Relaxed structures from a DFT study of these cases:
- an In vacancy with added 3 H near the interface of amorphous Al2O3 on bixbyite In2O3(001)
- an In vacancy near the interface of amorphous Al2O3 on bixbyite In2O3(001)

They can include metastable forms and reference structures, such as a clean host or a free molecule. Learned potentials proposed many of the starting structures, and made any amorphous part.

A periodic cell (Al44H3In47O138), relaxed in r2SCAN:
232
Lattice="10.1571 0 0 0 10.1571 0 0 0 26.5713" pbc="T T T"
O 6.497 4.039 0.113
O 1.963 4.526 0.244
O 3.886 9.478 0.339
In 2.682 7.772 0.932
In 7.882 2.702 1.104
In 0.091 4.971 1.059
In 7.606 7.763 1.131
In 0.218 9.835 1.052
In 5.296 0.58 1.237
In 2.71 2.8 1.215
In 5.352 5.444 1.243
O 9.323 1.247 2.084
O 1.203 6.446 2.126
O 6.317 9.106 2.127
O 4.208 4.041 2.208
O 4.013 6.803 2.323
O 1.728 9.174 2.398
O 3.671 1.349 2.531
O 8.748 4.145 2.468
O 6.798 6.347 2.518
O 9.08 8.664 2.462
O 6.516 1.749 2.613
O 1.378 3.646 2.663
In 7.837 0.132 3.313
In 2.664 5.256 3.296
In 0.492 7.771 3.64
In 4.932 2.69 3.742
In 9.986 2.687 3.665
In 5.527 7.769 3.659
In 2.678 0.158 3.973
In 7.802 5.236 4.05
O 1.365 1.711 4.805
O 6.457 3.686 4.817
O 9.117 6.823 4.809
O 4.017 8.731 4.751
O 6.801 9.203 4.845
O 8.755 1.283 4.861
O 3.676 4.153 4.877
O 1.744 6.37 4.863
O 9.215 4.046 5.245
O 6.332 6.45 5.234
O 1.264 9.118 5.199
O 4.122 1.34 5.255
In 0.174 0.517 6.202
In 2.713 2.714 6.19
In 7.797 2.706 6.222
In 5.231 4.902 6.225
In 0.176 5.595 6.208
In 2.689 7.78 6.205
In 7.762 7.797 6.202
In 5.243 9.979 6.203
O 1.295 4.053 7.134
O 6.361 1.372 7.18
O 4.108 6.436 7.197
O 9.19 9.155 7.154
O 1.76 1.262 7.546
O 6.823 4.133 7.547
O 3.657 9.21 7.536
O 4.063 3.656 7.634
O 8.748 6.391 7.579
O 1.351 6.824 7.633
O 6.429 8.768 7.622
O 9.152 1.762 7.651
In 7.77 0.203 8.411
In 2.694 5.222 8.437
In 0.598 2.69 8.727
In 4.878 7.8 8.732
In 9.982 7.849 8.703
In 5.578 2.708 8.782
In 2.706 0.181 9.108
In 7.737 5.28 9.064
O 9.143 3.701 9.818
O 6.442 6.845 9.824
O 4.022 1.75 9.935
O 1.781 4.029 9.879
O 1.347 8.738 9.892
O 8.728 9.219 9.921
O 6.827 1.33 9.958
O 3.662 6.388 9.963
O 6.405 4.089 10.289
O 9.192 6.524 10.322
O 4.118 9.162 10.301
O 1.257 1.322 10.352
H 9.736 4.179 10.424
H 9.876 6.268 10.962
In 5.175 0.576 11.343
In 2.622 2.743 11.35
In 5.255 5.599 11.287
In 2.728 7.836 11.266
In 7.662 7.866 11.292
In 0.118 9.984 11.319
In 7.782 2.748 11.356
O 4.183 4.024 12.181
O 6.245 9.164 12.247
H 0.661 5.406 12.334
O 9.179 1.352 12.37
O 1.048 6.311 12.367
O 6.767 6.404 12.595
O 9.078 8.756 12.644
O 6.4 1.809 12.656
O 8.709 4.08 12.675
O 3.967 6.87 12.688
O 1.67 9.073 12.671
O 3.597 1.287 12.84
O 1.488 3.636 12.898
In 2.769 5.24 13.415
In 7.663 0.148 13.456
In 4.898 2.719 13.88
In 10.008 2.797 13.873
In 0.351 7.724 13.853
In 5.487 7.746 13.946
In 7.858 5.286 14.132
In 2.533 0.058 14.278
O 3.914 4.309 14.858
O 8.878 6.968 14.891
O 6.957 8.959 14.885
O 4.132 9.035 15.01
O 1.032 1.408 15.073
O 6.697 3.563 15.095
O 8.654 1.107 15.216
O 5.79 1.232 15.217
O 2.124 6.296 15.235
O 6.112 6.16 15.25
O 9.327 4.161 15.361
O 1.09 8.91 15.452
Al 7.243 2.004 15.795
Al 7.965 8.068 15.959
Al 4.757 0.134 16.097
Al 10.103 0.188 16.091
Al 5.991 4.739 16.237
O 3.327 1.171 16.254
Al 3.064 4.933 16.306
O 1.609 3.878 16.411
Al 1.894 2.091 16.713
Al 0.054 4.779 16.723
Al 1.68 7.317 16.667
O 9.119 9.053 16.924
O 4.624 4.093 17.154
O 0.126 6.512 17.201
O 7.434 4.879 17.388
O 7.032 7.606 17.368
O 0.611 1.083 17.53
O 7.296 2.057 17.564
O 2.865 6.141 17.637
O 5.555 9.897 17.594
O 1.46 8.515 18.024
O 9.756 3.946 18.32
Al 7.987 3.484 18.401
Al 7.563 6.317 18.401
Al 9.86 8.127 18.354
O 2.433 2.775 18.472
Al 4.154 3.194 18.576
Al 5.84 8.301 18.587
Al 6.507 0.811 18.718
O 4.133 8.006 18.999
Al 0.747 0.704 19.267
O 5.005 1.811 19.388
Al 1.082 3.587 19.361
Al 3.38 6.236 19.398
O 6.187 6.59 19.409
O 8.885 6.945 19.442
Al 2.583 8.719 19.362
O 6.811 9.403 19.605
O 9.736 9.528 19.609
O 6.927 3.906 19.724
O 4.273 4.564 19.67
O 2.448 0.271 19.771
O 7.713 1.438 20.047
O 0.292 2.187 20.17
O 1.868 4.859 20.286
O 2.096 7.314 20.293
Al 5.938 5.306 20.6
Al 8.232 9.83 20.659
Al 3.93 1.014 20.774
Al 6.486 2.561 20.915
O 4.284 6.266 21.222
Al 8.561 6.779 21.247
Al 3.681 4.246 21.429
O 3.099 2.478 21.517
Al 9.257 2.264 21.558
Al 1.654 6.167 21.636
O 5.535 1.22 21.736
O 7.305 5.674 21.738
O 5.443 3.942 21.794
O 7.897 8.366 21.797
O 3.737 9.497 21.773
O 9.168 0.534 22.018
O 10.045 6.117 22.001
O 7.756 2.946 22.106
Al 3.989 7.724 22.197
O 0.147 3.386 22.505
O 2.502 4.678 22.724
Al 1.826 2.854 22.814
O 1.492 0.972 22.941
O 2.396 7.356 22.858
Al 6.936 4.236 23.081
Al 2.936 0 23.201
Al 6.948 8.291 23.34
Al 0.006 0.077 23.395
Al 9.95 4.954 23.398
Al 5.737 1.187 23.478
O 5.221 7.743 23.49
O 0.112 8.573 23.949
O 6.907 10.02 23.979
O 4.115 0.921 24.122
O 6.171 2.731 24.164
O 8.431 4.667 24.17
O 6.124 5.393 24.167
O 7.952 7.372 24.435
Al 1.757 7.71 24.534
O 1.669 3.141 24.597
O 0.849 5.878 24.559
O 2.497 9.357 24.657
O 9.5 1.055 24.78
Al 4.835 6.369 24.883
Al 2.334 4.867 25.12
O 4.117 4.595 25.309
Al 7.491 5.79 25.262
Al 7.933 0.354 25.37
O 3.14 6.822 25.438
Al 9.454 7.769 25.386
Al 0.477 2.251 25.568
Al 5.279 3.283 25.57
Al 3.239 0.479 25.744
O 6.027 6.747 26.284
O 0.881 8.076 26.32
O 8.617 9.148 26.302
O 4.234 2.016 26.426
O 1.603 1.174 26.526
O 6.956 1.177 26.515
O 8.796 6.341 26.541
O 9.601 3.229 26.551

A periodic cell (Al44H3In47O138, charge +1, net moment 1 μB), relaxed in r2SCAN:
232
Lattice="10.1571 0 0 0 10.1571 0 0 0 26.5713" pbc="T T T"
O 6.69 4.112 0.061
O 2.112 4.535 0.154
O 3.892 9.344 0.322
In 0.18 4.941 1.002
In 2.625 7.72 0.977
In 0.208 9.788 1.068
In 7.949 2.703 1.167
In 2.748 2.767 1.178
In 5.299 5.399 1.171
In 7.62 7.709 1.175
In 5.257 0.496 1.293
O 9.318 1.218 2.072
O 1.205 6.404 2.125
O 6.328 9.07 2.134
O 4.251 3.974 2.198
O 3.996 6.745 2.308
O 1.715 9.132 2.412
O 3.66 1.302 2.541
O 8.813 4.148 2.478
O 6.761 6.283 2.495
O 9.086 8.629 2.474
O 6.519 1.714 2.588
O 1.401 3.618 2.592
In 7.84 0.105 3.34
In 2.679 5.21 3.315
In 10.014 2.685 3.678
In 0.491 7.732 3.67
In 5.524 7.718 3.666
In 4.934 2.649 3.764
In 2.665 0.14 3.995
In 7.81 5.21 4.044
O 4.013 8.706 4.73
O 8.764 1.277 4.842
O 1.368 1.714 4.82
O 6.466 3.66 4.803
O 9.115 6.793 4.818
O 6.798 9.166 4.847
O 3.673 4.118 4.893
O 1.743 6.337 4.87
O 6.345 6.418 5.222
O 1.261 9.107 5.202
O 4.102 1.319 5.27
O 9.233 4.027 5.26
In 0.166 0.498 6.216
In 2.697 2.695 6.242
In 7.787 2.692 6.231
In 5.249 4.884 6.234
In 0.168 5.577 6.248
In 2.697 7.779 6.208
In 7.76 7.756 6.226
In 5.239 9.955 6.206
O 9.189 9.114 7.147
O 6.336 1.363 7.166
O 1.289 4.053 7.245
O 4.141 6.451 7.169
O 6.811 4.126 7.549
O 3.659 9.206 7.536
O 1.718 1.287 7.583
O 9.122 1.704 7.61
O 8.762 6.367 7.612
O 1.363 6.829 7.634
O 6.423 8.74 7.618
O 4.038 3.667 7.664
In 7.752 0.167 8.389
In 2.738 5.278 8.391
In 9.984 7.843 8.735
In 0.464 2.699 8.78
In 5.574 2.71 8.791
In 4.898 7.795 8.772
In 2.7 0.179 9.109
In 7.822 5.202 9.124
O 9.091 3.647 9.806
O 6.489 6.816 9.843
O 6.78 1.266 9.921
O 4.001 1.754 9.949
O 3.672 6.383 9.945
O 1.347 8.785 9.876
O 8.732 9.238 9.924
O 1.819 4.111 9.982
O 1.251 1.383 10.347
O 6.378 4.063 10.314
O 4.105 9.152 10.315
O 9.291 6.54 10.4
H 1.234 4.639 10.548
H 10.017 6.372 11.051
In 7.845 2.684 11.213
In 5.197 0.553 11.334
In 5.273 5.607 11.305
In 2.677 7.817 11.307
In 7.708 7.85 11.303
In 0.129 10.016 11.314
In 2.655 2.627 11.443
O 4.131 4.041 12.163
H 9.404 4.574 12.152
O 6.276 9.162 12.245
O 1.21 6.468 12.266
O 9.206 1.403 12.388
O 6.46 1.859 12.602
O 6.832 6.381 12.623
O 9.097 8.797 12.65
O 8.725 4.123 12.677
O 4.035 6.879 12.683
O 1.693 9.241 12.652
O 3.675 1.294 12.876
O 1.473 3.551 12.913
In 2.661 5.273 13.348
In 7.679 0.179 13.435
In 4.949 2.811 13.816
In 0.428 7.731 13.775
In 5.492 7.782 13.936
In 10.048 2.733 13.96
In 7.887 5.382 14.222
In 2.552 0.086 14.291
O 3.97 4.437 14.819
O 8.944 7.036 14.908
O 6.963 9.011 14.875
O 6.735 3.63 15.044
O 4.152 9.095 15.028
O 1.082 1.411 15.143
O 8.69 1.17 15.204
O 5.806 1.321 15.172
O 2.059 6.3 15.225
O 6.145 6.237 15.29
O 9.368 4.198 15.359
O 1.103 8.914 15.441
Al 7.265 2.062 15.775
Al 7.974 8.118 15.937
Al 4.777 0.233 16.064
Al 10.139 0.192 16.118
Al 5.931 4.76 16.183
O 3.359 1.24 16.346
Al 3.076 5.003 16.266
O 1.646 3.915 16.442
Al 1.685 7.381 16.634
Al 0.092 4.811 16.749
Al 1.904 2.126 16.782
O 9.111 9.089 16.927
O 4.607 4.104 17.156
O 7.412 4.899 17.345
O 0.165 6.535 17.259
O 7.027 7.67 17.356
O 7.32 2.122 17.545
O 5.64 10.011 17.521
O 0.591 1.12 17.567
O 3.026 6.277 17.565
O 1.412 8.582 17.988
Al 9.82 8.12 18.333
Al 7.99 3.545 18.396
O 9.77 3.992 18.366
Al 7.417 6.321 18.363
O 2.39 2.82 18.545
Al 5.849 8.461 18.469
Al 4.115 3.232 18.587
Al 6.526 0.89 18.699
O 4.167 8.239 18.948
O 5.907 6.507 19.227
Al 0.703 0.715 19.295
Al 3.787 6.426 19.266
Al 2.551 8.762 19.287
O 4.994 1.851 19.388
O 8.728 6.948 19.424
Al 1.056 3.592 19.474
O 6.803 9.443 19.58
O 9.712 9.51 19.635
O 6.898 3.959 19.708
O 4.167 4.59 19.706
O 2.402 0.284 19.784
O 7.691 1.471 20.031
O 2.172 7.251 20.107
O 0.245 2.184 20.226
Al 5.86 5.294 20.598
O 1.776 4.71 20.652
Al 8.202 9.873 20.651
Al 3.905 1.011 20.76
Al 6.467 2.579 20.892
O 4.354 6.349 21.199
Al 8.452 6.808 21.225
Al 1.501 6.313 21.43
O 3.062 2.421 21.537
Al 3.582 4.221 21.48
Al 9.267 2.295 21.639
O 5.53 1.207 21.717
O 7.171 5.752 21.749
O 5.4 3.929 21.777
O 7.861 8.407 21.79
O 3.704 9.487 21.765
O 9.111 0.557 22.049
O 9.944 6.15 21.95
O 7.748 3.019 22.07
Al 3.951 7.733 22.176
O 0.173 3.379 22.624
O 2.31 7.298 22.732
Al 1.871 2.791 22.919
O 1.45 0.915 22.974
Al 6.82 4.221 23.074
O 2.799 4.453 23.079
Al 2.904 10.125 23.194
Al 6.962 8.325 23.337
Al 10.112 0.045 23.405
Al 9.868 4.97 23.378
Al 5.696 1.159 23.45
O 5.214 7.822 23.478
O 0.052 8.531 23.947
O 6.887 10.027 24
O 4.091 0.864 24.133
O 6.166 2.7 24.127
O 8.307 4.702 24.125
O 5.904 5.333 24.252
O 0.841 5.804 24.494
O 7.858 7.324 24.456
Al 1.707 7.59 24.473
O 2.521 9.221 24.611
O 1.729 2.981 24.696
O 9.473 1.023 24.806
Al 2.46 4.766 24.939
Al 4.901 6.665 24.862
O 3.172 6.651 25.245
Al 7.89 0.384 25.393
Al 7.418 5.688 25.364
Al 9.385 7.75 25.39
Al 0.492 2.157 25.6
O 4.284 4.371 25.595
Al 3.227 0.357 25.743
Al 5.525 3.002 25.728
O 6.012 6.796 26.302
O 0.872 7.991 26.288
O 8.563 9.157 26.32
O 6.865 1.351 26.421
O 1.605 1.05 26.546
O 4.263 1.871 26.473
O 8.787 6.315 26.538
O 9.66 3.205 26.558

A periodic cell (Al44H3In47O138), relaxed in r2SCAN:
232
Lattice="10.1571 0 0 0 10.1571 0 0 0 26.5713" pbc="T T T"
O 6.494 4.035 0.116
O 1.964 4.528 0.243
O 3.884 9.479 0.336
In 2.683 7.773 0.935
In 0.217 9.835 1.049
In 7.881 2.7 1.104
In 0.092 4.971 1.061
In 7.606 7.762 1.125
In 5.294 0.582 1.235
In 2.711 2.803 1.214
In 5.351 5.441 1.246
O 9.321 1.246 2.073
O 1.204 6.444 2.131
O 6.316 9.105 2.12
O 4.203 4.045 2.22
O 4.013 6.802 2.325
O 1.725 9.176 2.397
O 3.666 1.352 2.53
O 8.749 4.144 2.468
O 6.802 6.346 2.512
O 9.079 8.661 2.457
O 6.507 1.749 2.611
O 1.377 3.644 2.663
In 7.832 0.129 3.307
In 2.661 5.254 3.308
In 0.487 7.769 3.64
In 9.983 2.686 3.664
In 5.531 7.771 3.657
In 4.92 2.688 3.751
In 2.669 0.171 3.97
In 7.809 5.237 4.046
O 4.015 8.744 4.734
O 8.746 1.287 4.837
O 1.357 1.722 4.822
O 6.455 3.69 4.802
O 9.119 6.819 4.81
O 6.801 9.199 4.844
O 3.663 4.15 4.904
O 1.739 6.367 4.875
O 6.34 6.448 5.222
O 1.26 9.126 5.189
O 4.1 1.348 5.265
O 9.223 4.045 5.255
In 0.158 0.509 6.194
In 2.692 2.715 6.227
In 7.779 2.706 6.214
In 5.247 4.905 6.223
In 0.167 5.597 6.227
In 2.692 7.804 6.19
In 7.76 7.782 6.213
In 5.239 9.982 6.194
O 9.19 9.13 7.144
O 6.335 1.381 7.168
O 1.283 4.069 7.231
O 4.139 6.473 7.157
O 6.81 4.143 7.54
O 3.656 9.223 7.529
O 1.713 1.302 7.582
O 9.116 1.708 7.588
O 8.76 6.383 7.595
O 1.365 6.845 7.63
O 6.422 8.768 7.613
O 4.041 3.679 7.667
In 7.754 0.189 8.395
In 2.74 5.29 8.358
In 4.895 7.811 8.75
In 9.98 7.849 8.718
In 0.451 2.7 8.755
In 5.599 2.725 8.782
In 2.695 0.184 9.092
In 7.831 5.203 9.11
O 9.082 3.636 9.769
O 6.474 6.822 9.811
O 6.808 1.301 9.938
O 4.019 1.751 9.917
O 3.658 6.396 9.926
O 1.34 8.796 9.866
O 8.727 9.226 9.913
O 1.817 4.123 9.961
O 6.374 4.075 10.312
O 4.101 9.164 10.306
O 1.254 1.397 10.355
H 1.205 4.693 10.448
O 9.261 6.524 10.361
H 9.911 6.242 11.039
In 5.221 0.559 11.306
In 7.868 2.767 11.292
In 5.261 5.61 11.266
In 2.673 7.824 11.287
In 7.695 7.834 11.278
In 0.12 10.001 11.307
In 2.691 2.63 11.375
O 4.083 4.052 12.138
O 6.265 9.148 12.233
O 1.244 6.434 12.269
O 9.175 1.324 12.384
H 0.598 4.101 12.358
O 6.419 1.835 12.616
O 6.807 6.374 12.588
O 9.089 8.748 12.628
O 1.681 9.211 12.648
O 4.054 6.895 12.653
O 1.309 3.609 12.818
O 8.738 4.007 12.76
O 3.61 1.317 12.858
In 2.723 5.334 13.342
In 7.657 0.133 13.427
In 0.403 7.696 13.759
In 4.931 2.755 13.854
In 5.519 7.742 13.933
In 9.858 2.67 14.017
In 7.885 5.295 14.13
In 2.549 0.052 14.288
O 3.759 4.242 14.768
O 8.925 6.968 14.871
O 6.988 8.949 14.88
O 4.147 9.024 15.005
O 1.044 1.401 15.091
O 6.682 3.556 15.104
O 8.654 1.114 15.223
O 5.786 1.218 15.192
O 6.101 6.134 15.238
O 2.115 6.292 15.225
O 9.29 4.141 15.43
O 1.091 8.885 15.43
Al 7.217 1.991 15.803
Al 8.007 8.057 15.946
Al 4.763 0.124 16.091
Al 10.138 0.152 16.106
O 3.327 1.151 16.268
Al 6.033 4.746 16.265
Al 3.04 4.93 16.257
O 1.591 3.87 16.43
Al 1.667 7.322 16.643
Al 1.904 2.088 16.73
Al 0.052 4.777 16.757
O 9.133 9.05 16.934
O 4.613 4.09 17.093
O 0.119 6.513 17.215
O 7.449 4.875 17.41
O 7.056 7.595 17.352
O 0.62 1.074 17.538
O 7.29 2.058 17.565
O 2.857 6.132 17.613
O 5.572 9.892 17.584
O 1.468 8.518 18.011
Al 7.998 3.47 18.418
O 9.762 3.945 18.354
Al 7.587 6.321 18.407
Al 9.874 8.12 18.364
O 2.448 2.769 18.473
Al 4.168 3.202 18.544
Al 5.855 8.295 18.572
Al 6.509 0.808 18.719
O 4.143 7.997 18.975
Al 0.757 0.695 19.274
Al 2.597 8.714 19.344
O 5.01 1.814 19.373
Al 1.098 3.576 19.371
Al 3.378 6.23 19.37
O 6.205 6.596 19.404
O 8.899 6.947 19.453
O 4.29 4.57 19.639
O 6.819 9.4 19.599
O 9.746 9.522 19.616
O 6.929 3.904 19.725
O 2.46 0.264 19.763
O 7.72 1.44 20.04
O 0.307 2.177 20.177
O 1.894 4.853 20.284
O 2.099 7.31 20.275
Al 5.941 5.309 20.593
Al 8.238 9.827 20.658
Al 3.933 1.017 20.764
Al 6.488 2.564 20.913
O 4.286 6.264 21.208
Al 8.567 6.779 21.253
Al 3.679 4.251 21.408
O 3.101 2.48 21.505
Al 9.263 2.263 21.56
Al 1.665 6.169 21.631
O 5.538 1.222 21.728
O 7.308 5.673 21.735
O 5.441 3.944 21.782
O 7.9 8.367 21.797
O 3.745 9.496 21.767
O 9.17 0.533 22.018
O 10.055 6.115 21.996
O 7.759 2.946 22.104
Al 3.997 7.722 22.189
O 0.153 3.388 22.5
O 2.509 4.679 22.717
Al 1.834 2.856 22.811
O 2.401 7.36 22.848
O 1.498 0.972 22.936
Al 6.939 4.238 23.077
Al 2.941 10.155 23.194
Al 6.95 8.293 23.339
Al 0.012 0.078 23.394
Al 9.959 4.954 23.395
Al 5.738 1.189 23.472
O 5.226 7.74 23.485
O 0.116 8.573 23.945
O 6.908 10.022 23.975
O 4.116 0.923 24.116
O 6.171 2.733 24.158
O 8.436 4.669 24.164
O 6.128 5.392 24.165
O 7.956 7.373 24.431
Al 1.762 7.71 24.529
O 1.669 3.145 24.593
O 0.855 5.88 24.554
O 2.501 9.357 24.651
O 9.502 1.057 24.776
Al 4.839 6.367 24.882
Al 2.337 4.87 25.12
O 4.12 4.594 25.308
Al 7.496 5.792 25.257
Al 7.934 0.356 25.367
O 3.143 6.821 25.432
Al 9.458 7.769 25.384
Al 0.478 2.254 25.567
Al 5.282 3.281 25.568
Al 3.238 0.48 25.74
O 6.029 6.744 26.282
O 0.885 8.076 26.317
O 8.619 9.149 26.296
O 4.233 2.017 26.423
O 1.605 1.176 26.52
O 6.954 1.179 26.51
O 9.6 3.232 26.547
O 8.799 6.341 26.536

A periodic cell (Al44H3In47O138), relaxed in r2SCAN:
232
Lattice="10.1571 0 0 0 10.1571 0 0 0 26.5713" pbc="T T T"
O 6.49 4.028 0.131
O 1.963 4.531 0.248
O 3.883 9.48 0.346
In 2.682 7.772 0.934
In 7.882 2.7 1.114
In 0.091 4.973 1.061
In 7.603 7.762 1.13
In 0.217 9.834 1.056
In 5.295 0.581 1.242
In 2.711 2.803 1.216
In 5.35 5.441 1.248
O 9.324 1.245 2.098
O 1.2 6.443 2.14
O 6.316 9.106 2.132
O 4.204 4.045 2.229
O 4.011 6.803 2.331
O 1.725 9.175 2.407
O 3.668 1.353 2.54
O 8.752 4.144 2.483
O 6.8 6.346 2.522
O 9.077 8.661 2.47
O 6.512 1.748 2.626
O 1.381 3.642 2.672
In 7.836 0.13 3.321
In 2.661 5.255 3.308
In 0.489 7.771 3.648
In 9.987 2.688 3.674
In 5.53 7.77 3.662
In 4.926 2.69 3.755
In 2.671 0.168 3.977
In 7.811 5.24 4.057
O 4.017 8.742 4.745
O 1.36 1.724 4.833
O 6.459 3.69 4.822
O 9.123 6.823 4.83
O 8.752 1.287 4.874
O 3.667 4.152 4.91
O 1.741 6.362 4.885
O 6.803 9.203 4.855
O 6.344 6.451 5.237
O 1.26 9.127 5.202
O 4.112 1.347 5.273
O 9.228 4.046 5.274
In 0.164 0.516 6.215
In 2.706 2.714 6.222
In 7.786 2.706 6.233
In 5.246 4.906 6.229
In 0.173 5.597 6.238
In 2.692 7.801 6.199
In 7.764 7.797 6.219
In 5.243 9.98 6.208
O 6.348 1.377 7.191
O 4.137 6.467 7.169
O 9.189 9.152 7.166
O 1.29 4.061 7.258
O 3.659 9.218 7.538
O 1.741 1.284 7.57
O 6.819 4.136 7.559
O 8.755 6.388 7.61
O 1.359 6.839 7.637
O 6.424 8.765 7.629
O 9.126 1.763 7.67
O 4.045 3.676 7.672
In 7.755 0.187 8.426
In 2.743 5.291 8.387
In 9.981 7.846 8.742
In 0.543 2.678 8.763
In 5.572 2.708 8.804
In 4.884 7.812 8.766
In 2.698 0.166 9.112
In 7.737 5.281 9.095
O 6.457 6.84 9.837
O 4.009 1.729 9.942
O 9.145 3.701 9.867
O 3.666 6.386 9.942
O 1.34 8.789 9.874
O 8.72 9.209 9.928
O 6.8 1.308 9.963
O 1.829 4.133 9.994
O 1.246 1.384 10.337
O 6.398 4.082 10.295
O 4.093 9.143 10.32
O 9.268 6.495 10.379
H 9.556 4.177 10.611
H 1.432 4.725 10.656
H 9.954 6.308 11.07
In 5.245 5.597 11.316
In 2.669 7.811 11.321
In 7.698 7.827 11.319
In 0.116 9.997 11.325
In 5.181 0.521 11.364
In 7.73 2.71 11.379
In 2.682 2.593 11.452
O 4.161 3.997 12.149
O 1.217 6.449 12.223
O 6.267 9.128 12.249
O 9.153 1.332 12.354
O 6.792 6.371 12.597
O 9.098 8.746 12.645
O 6.379 1.774 12.677
O 8.669 4.028 12.677
O 4.015 6.85 12.686
O 1.679 9.218 12.652
O 3.652 1.245 12.879
O 1.485 3.515 12.866
In 2.635 5.237 13.325
In 7.672 0.115 13.463
In 0.419 7.672 13.776
In 4.901 2.747 13.901
In 9.989 2.776 13.867
In 5.484 7.723 13.958
In 7.886 5.285 14.128
In 2.531 0.052 14.313
O 3.843 4.335 14.781
O 8.917 6.97 14.861
O 6.958 8.94 14.893
O 4.132 9.017 15.031
O 1.026 1.405 15.086
O 6.694 3.562 15.099
O 8.652 1.102 15.207
O 5.783 1.235 15.232
O 2.059 6.289 15.206
O 6.138 6.155 15.26
O 9.328 4.151 15.361
O 1.081 8.885 15.434
Al 7.242 1.998 15.794
Al 7.992 8.047 15.944
Al 4.759 0.126 16.103
Al 10.106 0.175 16.086
Al 3.044 4.948 16.249
O 3.322 1.16 16.264
Al 6.019 4.744 16.251
O 1.606 3.876 16.414
Al 1.65 7.332 16.632
Al 1.886 2.088 16.712
Al 0.057 4.781 16.72
O 9.122 9.05 16.924
O 4.615 4.088 17.104
O 0.108 6.513 17.21
O 7.448 4.874 17.398
O 7.056 7.602 17.366
O 0.607 1.077 17.532
O 7.306 2.056 17.565
O 2.865 6.152 17.597
O 5.563 9.895 17.598
O 1.457 8.517 18.013
O 9.765 3.944 18.324
Al 7.999 3.477 18.408
Al 7.58 6.316 18.404
Al 9.86 8.124 18.354
O 2.438 2.768 18.47
Al 4.156 3.2 18.544
Al 5.855 8.3 18.577
Al 6.513 0.812 18.717
O 4.141 8.003 18.982
Al 0.75 0.697 19.265
Al 2.588 8.714 19.341
O 5.011 1.822 19.381
Al 1.088 3.577 19.358
Al 3.396 6.244 19.358
O 6.197 6.591 19.405
O 8.892 6.945 19.453
O 4.279 4.572 19.639
O 6.817 9.404 19.606
O 9.739 9.524 19.615
O 6.936 3.908 19.726
O 2.453 0.264 19.766
O 7.719 1.441 20.051
O 0.296 2.18 20.171
O 1.881 4.838 20.298
O 2.103 7.302 20.27
Al 5.938 5.307 20.595
Al 8.236 9.828 20.66
Al 3.929 1.017 20.765
Al 6.481 2.564 20.91
O 4.286 6.264 21.212
Al 8.562 6.778 21.251
Al 3.667 4.251 21.404
O 3.096 2.477 21.511
Al 9.252 2.262 21.552
Al 1.659 6.166 21.622
O 5.532 1.222 21.733
O 7.302 5.675 21.742
O 5.435 3.944 21.782
O 7.898 8.366 21.802
O 3.742 9.495 21.773
O 9.167 0.533 22.023
O 10.051 6.117 21.998
O 7.751 2.945 22.108
Al 3.993 7.721 22.189
O 0.145 3.383 22.504
O 2.507 4.677 22.729
Al 1.828 2.855 22.812
O 2.396 7.356 22.847
O 1.496 0.972 22.948
Al 6.935 4.239 23.076
Al 2.941 -0.001 23.199
Al 6.947 8.293 23.34
Al 0.008 0.08 23.397
Al 9.957 4.953 23.394
Al 5.736 1.19 23.474
O 5.222 7.737 23.49
O 0.116 8.576 23.954
O 6.903 10.021 23.983
O 4.115 0.923 24.125
O 6.17 2.731 24.167
O 8.435 4.671 24.168
O 6.126 5.388 24.174
O 7.953 7.378 24.44
Al 1.76 7.708 24.526
O 1.664 3.144 24.599
O 0.849 5.882 24.561
O 2.503 9.353 24.656
O 9.498 1.055 24.785
Al 4.837 6.369 24.884
Al 2.335 4.868 25.118
O 4.118 4.595 25.321
Al 7.497 5.795 25.256
Al 7.931 0.354 25.373
O 3.141 6.822 25.436
Al 9.458 7.77 25.389
Al 0.475 2.252 25.57
Al 5.28 3.281 25.573
Al 3.239 0.476 25.744
O 6.028 6.745 26.289
O 0.883 8.078 26.329
O 8.619 9.148 26.307
O 4.234 2.015 26.433
O 1.603 1.175 26.529
O 6.959 1.173 26.526
O 8.797 6.34 26.544
O 9.601 3.226 26.562
